Relaxed structures: I4/mmm Sr2ZnN2(110) on I-42d CuGaSe2(101)

1 cell of Sr2ZnN2(110) on 1 of CuGaSe2(101), with [1-10] along [010]; the film is strained by +3.0% and −3.2% in the plane and +0.5% along its normal. The learned potential PET-MAD placed the film on the substrate, for up to three pairs of terminations. DFT then relaxed up to 6 Å on each side of the interface, with the rest of the substrate held and the rest of the film rigid, and the same atoms of each slab alone.

The interface (10 Cu, 10 Ga, 18 N, 20 Se, 18 Sr and 9 Zn atoms), relaxed in r2SCAN+rVV10:
85
Lattice="5.5943 0 0 2.7971 6.1885 0 0 0 60.48" pbc="T T F"
Se 4.212 5.305 6.515
Se 6.908 2.914 7.526
Ga 2.404 0.838 7.703
Ga 2.785 4.657 8.3
Se 4.281 0.423 9.079
Cu 5.707 2.336 9.519
Se 4.198 4.105 10.216
Cu 5.562 5.978 10.832
Se 1.393 1.666 11.451
Ga 2.797 3.527 12.092
Se 6.971 5.39 12.715
Ga 5.594 1.065 13.339
Se 4.196 2.938 13.982
Cu 5.594 4.791 14.587
Se 1.42 0.466 15.21
Cu 2.797 2.329 15.834
Se 6.993 4.183 16.439
Ga 2.797 6.055 17.082
Se 4.174 1.73 17.706
Ga 5.594 3.593 18.329
Se 4.196 5.466 18.972
Cu 2.797 1.131 19.577
Se 1.42 2.994 20.201
Cu 2.797 4.858 20.824
Se 4.196 0.523 21.429
Ga 5.594 2.396 22.072
Se 4.174 4.259 22.696
Ga 5.594 6.122 23.32
Se 1.399 1.806 23.963
Cu 2.797 3.66 24.567
Se 7.014 5.523 25.191
Cu 5.66 1.132 25.869
Se 4.264 3.028 26.328
Ga 5.606 4.915 27.067
Se 1.363 0.527 27.824
Ga 2.841 2.431 28.173
Se 7.223 4.444 28.817
Se 4.237 1.792 29.959
Cu 0.669 0.071 30.141
Cu 6.036 3.316 30.436
Sr 6.231 5.897 32.091
N 3.531 6.013 32.074
Sr 3.384 3.607 32.231
Zn 6.294 1.638 32.25
N 6.288 3.453 32.383
N 6.263 6.125 34.808
Zn 3.457 1.733 34.865
N 3.451 3.536 34.91
Sr 6.241 3.667 34.915
Sr 3.453 5.971 34.856
Zn 6.253 1.737 37.592
N 6.256 3.528 37.593
Sr 3.456 3.682 37.592
Sr 6.252 5.981 37.591
N 3.452 6.136 37.591
Zn 3.456 1.737 40.321
N 3.459 3.528 40.322
Sr 6.253 3.682 40.321
Sr 3.455 5.981 40.32
N 6.25 6.136 40.32
Zn 6.253 1.737 43.05
Sr 3.456 3.682 43.05
Sr 6.252 5.981 43.048
N 3.452 6.136 43.049
N 6.256 3.528 43.051
Zn 3.456 1.737 45.779
N 3.459 3.528 45.78
Sr 6.253 3.682 45.779
Sr 3.455 5.981 45.777
N 6.25 6.136 45.777
Zn 6.253 1.737 48.507
N 6.256 3.528 48.508
Sr 3.456 3.682 48.507
Sr 6.252 5.981 48.506
N 3.452 6.136 48.506
Zn 3.454 1.738 51.241
N 3.455 3.539 51.246
Sr 6.252 3.665 51.213
Sr 3.454 6.001 51.211
N 6.246 6.125 51.242
N 6.248 3.537 53.845
N 3.443 6.127 53.843
Sr 3.459 3.74 53.895
Sr 6.256 5.929 53.893
Zn 6.249 1.738 53.979

The strained slab of I4/mmm Sr2ZnN2(110) alone (18 N, 18 Sr and 9 Zn atoms), relaxed in r2SCAN+rVV10:
45
Lattice="5.5943 0 0 2.7971 6.1885 0 0 0 35.84" pbc="T T F"
Zn 6.264 1.741 6.987
N 6.268 3.544 7.125
Sr 3.469 3.736 7.071
Sr 6.268 5.936 7.07
N 3.463 6.128 7.124
Zn 3.468 1.742 9.729
N 3.471 3.544 9.726
N 6.263 6.129 9.724
Sr 6.267 3.666 9.752
Sr 3.47 6.008 9.752
Zn 6.267 1.743 12.463
N 6.27 3.533 12.464
Sr 3.47 3.688 12.463
Sr 6.266 5.986 12.461
N 3.466 6.141 12.461
Zn 3.47 1.743 15.191
N 3.473 3.533 15.193
Sr 6.267 3.688 15.191
Sr 3.469 5.986 15.19
N 6.263 6.141 15.19
Zn 6.267 1.743 17.92
N 6.27 3.533 17.922
Sr 3.47 3.688 17.92
Sr 6.266 5.986 17.919
N 3.466 6.141 17.919
Zn 3.47 1.743 20.649
Sr 6.267 3.688 20.649
Sr 3.469 5.986 20.648
N 6.263 6.141 20.648
N 3.473 3.533 20.65
Zn 6.267 1.743 23.378
N 6.27 3.533 23.379
Sr 3.47 3.688 23.378
Sr 6.266 5.986 23.376
N 3.466 6.141 23.376
Zn 3.468 1.744 26.111
N 3.468 3.544 26.116
Sr 6.266 3.671 26.084
Sr 3.468 6.006 26.082
N 6.26 6.13 26.113
N 6.261 3.542 28.716
N 3.457 6.133 28.713
Zn 6.263 1.744 28.849
Sr 3.473 3.746 28.765
Sr 6.27 5.934 28.763

The interface (10 Cu, 10 Ga, 18 N, 20 Se, 18 Sr and 9 Zn atoms), relaxed in r2SCAN+rVV10:
85
Lattice="5.5943 0 0 2.7971 6.1885 0 0 0 61.44" pbc="T T F"
Se 3.815 1.667 6.829
Cu 5.514 0.382 7.519
Cu 5.272 2.949 8.114
Se 4.3 5.226 8.412
Ga 2.882 1.01 8.92
Se 1.42 2.841 9.665
Ga 2.802 4.752 10.262
Se 4.192 0.419 10.9
Cu 5.589 2.265 11.504
Se 4.217 4.126 12.127
Cu 5.594 5.989 12.751
Se 1.399 1.654 13.355
Ga 2.797 3.527 13.998
Se 6.971 5.39 14.622
Ga 5.594 1.065 15.246
Se 4.196 2.938 15.889
Cu 5.594 4.791 16.494
Se 1.42 0.466 17.117
Cu 2.797 2.329 17.741
Se 6.993 4.183 18.346
Ga 2.797 6.055 18.989
Se 4.174 1.73 19.613
Ga 5.594 3.593 20.236
Se 4.196 5.466 20.879
Cu 2.797 1.131 21.484
Se 1.42 2.994 22.108
Cu 2.797 4.858 22.731
Se 4.196 0.523 23.336
Ga 5.594 2.396 23.979
Se 4.174 4.259 24.603
Ga 5.594 6.122 25.227
Se 1.391 1.794 25.87
Cu 2.772 3.651 26.464
Se 7.033 5.545 27.077
Cu 5.664 1.19 27.781
Se 4.185 3.004 28.297
Ga 5.518 4.926 28.853
Se 1.446 0.61 29.672
Ga 3.009 2.398 30.336
Se 6.974 4.261 30.613
N 3.528 2.283 32.174
Sr 6.131 1.983 32.548
Zn 3.488 4.13 32.57
Sr 6.15 6.044 32.875
N 3.554 5.802 33.202
N 6.216 2.591 35.312
Sr 3.424 2.448 35.472
Zn 6.23 4.388 35.474
N 3.459 0.016 35.572
Sr 0.625 0.115 35.582
Sr 3.435 0.141 38.225
Sr 6.231 2.439 38.224
N 3.431 2.594 38.224
Zn 3.435 4.384 38.225
N 3.438 6.174 38.227
Sr 0.638 0.141 40.954
Sr 3.434 2.439 40.953
N 6.228 2.594 40.953
Zn 6.232 4.384 40.954
N 6.235 6.174 40.955
Sr 3.435 0.141 43.683
Sr 6.231 2.439 43.681
N 3.431 2.594 43.682
Zn 3.435 4.384 43.683
N 3.438 6.174 43.684
Sr 0.638 0.141 46.411
Sr 3.434 2.439 46.41
N 6.228 2.594 46.41
Zn 6.232 4.384 46.411
N 6.235 6.174 46.413
Sr 3.435 0.141 49.14
Sr 6.231 2.439 49.139
N 3.431 2.594 49.139
Zn 3.435 4.384 49.14
N 3.438 6.174 49.142
Sr 0.636 0.123 51.846
Sr 3.433 2.459 51.844
N 6.225 2.583 51.875
Zn 6.231 4.385 51.873
N 6.231 6.185 51.879
Sr 3.438 0.198 54.528
Sr 6.235 2.387 54.526
N 3.422 2.585 54.476
N 3.429 6.183 54.478
Zn 3.431 4.385 54.612
